Relaxed structures: I4/mmm In(101) on Pa-3 PdAs2(110)

11 cells of In(101) on 2 of PdAs2(110), with [1-2-1] along [1-10]; the film is strained by +1.7% and −4.2% in the plane and +2.4% along its normal. The learned potential PET-MAD placed the film on the substrate, for up to three pairs of terminations. DFT then relaxed up to 6 Å on each side of the interface, with the rest of the substrate held and the rest of the film rigid, and the same atoms of each slab alone.

The interface (As48In55Pd24), relaxed in r2SCAN+rVV10:
127
Lattice="0 8.4995 0 -12.0201 0 0 0 0 38.4" pbc="T T F"
As -6.762 7.328 6.672
As -0.752 7.328 6.672
As -11.295 3.03 7.416
As -5.285 3.03 7.416
As -6.829 1.123 7.686
As -0.819 1.123 7.686
Pd -9.095 2.118 7.708
Pd -3.084 2.118 7.708
Pd -8.903 6.635 7.687
Pd -2.893 6.635 7.687
As -11.28 6.436 8.418
As -5.27 6.436 8.418
As -8.303 4.354 8.484
As -2.293 4.354 8.484
Pd -6.013 4.247 9.558
Pd -0.003 4.247 9.558
As -9.765 0.973 9.705
As -3.756 0.973 9.705
Pd -12.016 0.003 9.797
Pd -6.006 0.003 9.797
As -8.299 7.569 9.81
As -2.288 7.569 9.81
As -9.675 4.263 10.532
As -3.665 4.263 10.532
As -6.702 2.176 10.815
As -0.692 2.176 10.815
Pd -9.011 2.15 11.792
Pd -3.002 2.15 11.792
As -6.708 5.335 11.766
As -0.698 5.335 11.766
Pd -9.02 6.343 11.824
Pd -3.01 6.343 11.824
As -11.324 7.303 11.838
As -5.314 7.303 11.838
As -11.321 2.125 12.803
As -5.311 2.125 12.803
As -8.316 0 12.95
As -2.306 0 12.95
As -8.325 3.244 13.941
As -2.311 3.247 13.938
Pd -6.018 4.235 13.913
Pd -0.008 4.237 13.92
As -9.724 5.201 13.933
As -3.703 5.206 13.931
Pd -6.013 8.485 13.935
Pd -0.002 8.485 13.941
As -9.721 8.483 14.923
As -3.704 8.491 14.918
As -6.726 6.355 15.045
As -0.676 6.357 15.087
As -11.344 3.115 16.039
As -5.343 3.098 16.022
Pd -2.979 6.352 16.047
As -6.733 1.134 16.071
As -0.721 1.166 16.067
Pd -9.043 2.12 16.073
Pd -3.037 2.134 16.064
Pd -9.029 6.339 16.053
As -5.257 6.352 16.96
As -11.288 6.357 17.074
As -8.404 4.22 17.333
As -2.376 4.234 17.34
As -3.723 0.936 18.139
Pd -6.069 4.295 18.07
Pd -0.05 4.259 18.148
As -9.705 0.951 18.19
As -8.314 7.495 18.153
As -2.25 7.543 18.152
Pd -5.994 8.389 18.154
Pd -11.996 8.484 18.153
As -9.902 4.211 19.334
As -3.918 4.332 19.288
In -6.84 2.097 19.383
In -0.712 2.141 19.635
In -6.31 6.176 20
In -3.166 6.645 20.539
In -3.476 2.07 20.645
In -0.518 5.21 20.631
In -9.244 6.488 20.629
In -9.453 1.95 20.811
In -11.757 8.084 20.884
In -5.517 0.098 21.316
In -6.752 3.842 21.804
In -1.569 3.029 22.789
In -10.639 2.405 23.53
In -2.813 6.295 23.463
In -9.418 7.898 23.45
In -0.637 0.112 23.622
In -8.843 4.862 23.564
In -11.799 5.507 23.585
In -7.106 1.417 23.663
In -6.185 6.645 23.661
In -3.674 0.756 23.754
In -4.514 3.812 23.773
In -10.217 0.354 26.388
In -1.475 1.126 26.388
In -4.753 1.899 26.388
In -8.031 2.672 26.388
In -11.309 3.444 26.388
In -2.568 4.217 26.388
In -5.846 4.99 26.388
In -9.124 5.763 26.388
In -0.382 6.535 26.388
In -3.66 7.308 26.388
In -6.939 8.081 26.388
In -5.074 0.077 29.076
In -8.353 0.85 29.076
In -11.631 1.622 29.076
In -2.889 2.395 29.076
In -6.167 3.168 29.076
In -9.445 3.94 29.076
In -0.703 4.713 29.076
In -3.982 5.486 29.076
In -7.26 6.258 29.076
In -10.538 7.031 29.076
In -1.796 7.804 29.076
In -3.212 0.529 31.812
In -6.49 1.302 31.812
In -9.768 2.075 31.812
In -1.026 2.847 31.812
In -4.305 3.62 31.812
In -7.583 4.393 31.812
In -10.861 5.165 31.812
In -2.119 5.938 31.812
In -5.398 6.711 31.812
In -8.676 7.484 31.812
In -11.954 8.256 31.812

The strained slab of I4/mmm In(101) alone (In55), relaxed in r2SCAN+rVV10:
55
Lattice="0 8.4995 0 -12.0201 0 0 0 0 24" pbc="T T F"
In -5.798 0.43 6.582
In -9.077 1.193 6.58
In -0.34 1.962 6.584
In -3.609 2.747 6.581
In -6.895 3.514 6.58
In -10.174 4.282 6.582
In -1.427 5.064 6.585
In -4.715 5.833 6.584
In -7.984 6.604 6.583
In -11.261 7.376 6.58
In -2.53 8.147 6.584
In -0.584 0.064 9.257
In -3.859 0.845 9.258
In -7.141 1.615 9.257
In -10.417 2.383 9.257
In -1.673 3.16 9.258
In -4.956 3.932 9.256
In -8.231 4.704 9.256
In -11.507 5.476 9.258
In -2.771 6.248 9.259
In -6.047 7.027 9.258
In -9.325 7.795 9.257
In -10.684 0.529 12.002
In -1.942 1.301 12.002
In -5.22 2.074 12.002
In -8.498 2.847 12.002
In -11.776 3.619 12.002
In -3.035 4.392 12.002
In -6.313 5.165 12.002
In -9.591 5.937 12.002
In -0.849 6.71 12.002
In -4.127 7.483 12.002
In -7.405 8.255 12.002
In -5.541 0.252 14.691
In -8.819 1.024 14.691
In -0.078 1.797 14.691
In -3.356 2.57 14.691
In -6.634 3.342 14.691
In -9.912 4.115 14.691
In -1.17 4.888 14.691
In -4.449 5.66 14.691
In -7.727 6.433 14.691
In -11.005 7.206 14.691
In -2.263 7.979 14.691
In -3.679 0.704 17.427
In -6.957 1.477 17.427
In -10.235 2.25 17.427
In -1.493 3.022 17.427
In -4.772 3.795 17.427
In -8.05 4.568 17.427
In -11.328 5.34 17.427
In -2.586 6.113 17.427
In -5.864 6.886 17.427
In -9.143 7.658 17.427
In -0.401 8.431 17.427
